Relaxed structures: GaAs0.9375P0.0625/AlP on AlP(110)

Each layer is strained to the substrate's lattice, and an alloy is one quasirandom cell.

Bulk GaAs0.9375P0.0625, strained in its (110) plane (GaAs0.9375P0.0625), relaxed in r2SCAN+rVV10:
{"group": "Pmm2", "cell": {"a": 7.726, "b": 8.126, "c": 10.926}, "sites": [["As", "1a", 0, 0, 0.6271], ["As", "1b", 0, 0.5, 0.1276], ["As", "1b", 0, 0.5, 0.6272], ["As", "1c", 0.5, 0, 0.127], ["As", "1c", 0.5, 0, 0.6271], ["As", "1d", 0.5, 0.5, 0.127], ["As", "1d", 0.5, 0.5, 0.6267], ["As", "4i", 0.2487, 0.2491, 0.3759], ["As", "4i", 0.2492, 0.2491, 0.8782], ["Ga", "2e", 0.2447, 0, 0.0014], ["Ga", "2e", 0.25, 0, 0.4979], ["Ga", "2f", 0.2488, 0.5, 0.4969], ["Ga", "2f", 0.2495, 0.5, 0.9981], ["Ga", "2g", 0, 0.244, 0.2445], ["Ga", "2g", 0, 0.2499, 0.7482], ["Ga", "2h", 0.5, 0.2493, 0.749], ["Ga", "2h", 0.5, 0.2499, 0.2481], ["P", "1a", 0, 0, 0.1264]]}

A superlattice of the two layers (32 Al, 30 As, 32 Ga and 34 P atoms), relaxed in r2SCAN:
128
Lattice="7.7259 0 0 0 10.926 0 0 0 31.704" pbc="T T T"
Ga 3.866 0.052 0.985
Ga 7.723 0.052 0.985
As 1.931 4.087 1.021
As 5.794 4.083 1.003
Ga 3.868 5.521 0.996
Ga 7.721 5.521 0.996
As 1.931 9.548 1.001
As 5.794 9.543 1.025
As 3.871 1.348 3.042
As 7.718 1.348 3.042
Ga 5.794 2.777 3.047
As 3.874 6.841 3.044
As 7.715 6.841 3.044
Ga 1.931 8.243 3.048
Ga 1.931 2.762 3.06
Ga 5.794 8.283 3.11
Ga 3.904 0.007 5.074
Ga 7.685 0.007 5.074
As 1.931 4.093 5.084
As 5.794 4.096 5.08
Ga 0.001 5.508 5.073
Ga 3.862 5.508 5.073
As 1.931 9.56 5.081
P 5.794 9.567 5.09
As 3.869 1.352 7.101
As 7.719 1.352 7.101
Ga 1.931 2.763 7.11
Ga 5.794 2.773 7.114
As 3.872 6.839 7.101
As 7.717 6.839 7.101
Ga 1.931 8.237 7.113
Ga 5.794 8.274 7.068
Ga 3.868 0.042 9.142
Ga 7.721 0.042 9.142
As 1.931 4.1 9.149
As 5.794 4.095 9.149
Ga 3.871 5.518 9.142
Ga 7.718 5.518 9.142
As 1.931 9.56 9.149
As 5.794 9.551 9.148
As 3.869 1.353 11.181
As 7.719 1.353 11.181
Ga 1.931 2.764 11.188
Ga 5.794 2.775 11.185
As 3.872 6.84 11.181
As 7.717 6.84 11.181
Ga 1.931 8.238 11.185
Ga 5.794 8.274 11.23
Ga 3.904 0.011 13.205
Ga 7.684 0.011 13.205
As 1.931 4.093 13.219
As 5.794 4.095 13.223
Ga 0.001 5.513 13.208
Ga 3.862 5.513 13.208
As 1.931 9.559 13.222
P 5.794 9.566 13.213
As 3.871 1.338 15.242
As 7.718 1.338 15.242
As 3.874 6.831 15.242
As 7.715 6.831 15.242
Ga 5.794 8.285 15.205
Ga 1.931 2.764 15.252
Ga 5.794 2.78 15.268
Ga 1.931 8.245 15.266
P 1.931 4.084 17.212
P 5.794 4.085 17.23
Al 3.866 5.432 17.241
Al 7.723 5.432 17.241
P 1.931 9.548 17.232
P 5.794 9.545 17.209
Al 3.865 10.889 17.251
Al 7.724 10.889 17.251
Al 1.931 2.712 19.141
Al 5.794 2.708 19.149
Al 1.931 8.169 19.149
Al 5.794 8.167 19.134
P 0.001 1.35 19.159
P 3.862 1.35 19.159
P 0.001 6.809 19.157
P 3.862 6.809 19.157
P 1.931 4.078 21.075
P 5.794 4.078 21.079
Al 0 5.442 21.085
Al 3.863 5.442 21.085
P 1.931 9.54 21.078
P 5.794 9.539 21.068
Al 0 10.906 21.084
Al 3.863 10.906 21.084
P 0 1.346 23.014
P 3.863 1.346 23.014
Al 1.931 2.712 23.008
Al 5.794 2.712 23.009
P 0 6.81 23.014
P 3.863 6.81 23.014
Al 1.931 8.175 23.009
Al 5.794 8.176 23.005
P 1.931 4.079 24.939
P 5.794 4.079 24.939
Al 0 5.444 24.944
Al 3.863 5.444 24.944
P 1.931 9.541 24.939
P 5.794 9.541 24.938
Al 0 10.906 24.944
Al 3.863 10.906 24.944
P 0 1.346 26.876
P 3.863 1.346 26.876
Al 1.931 2.711 26.869
Al 5.794 2.711 26.867
P 0 6.81 26.876
P 3.863 6.81 26.876
Al 1.931 8.174 26.868
Al 5.794 8.176 26.871
P 1.931 4.08 28.796
P 5.794 4.08 28.792
Al 0 5.439 28.806
Al 3.863 5.439 28.806
P 1.931 9.542 28.794
P 5.794 9.542 28.803
Al 0 10.902 28.807
Al 3.863 10.902 28.807
P 0.001 1.356 30.725
P 3.862 1.356 30.725
Al 1.931 2.703 30.714
Al 5.794 2.697 30.704
P 0.001 6.815 30.727
P 3.862 6.815 30.727
Al 1.931 8.159 30.706
Al 5.794 8.158 30.719
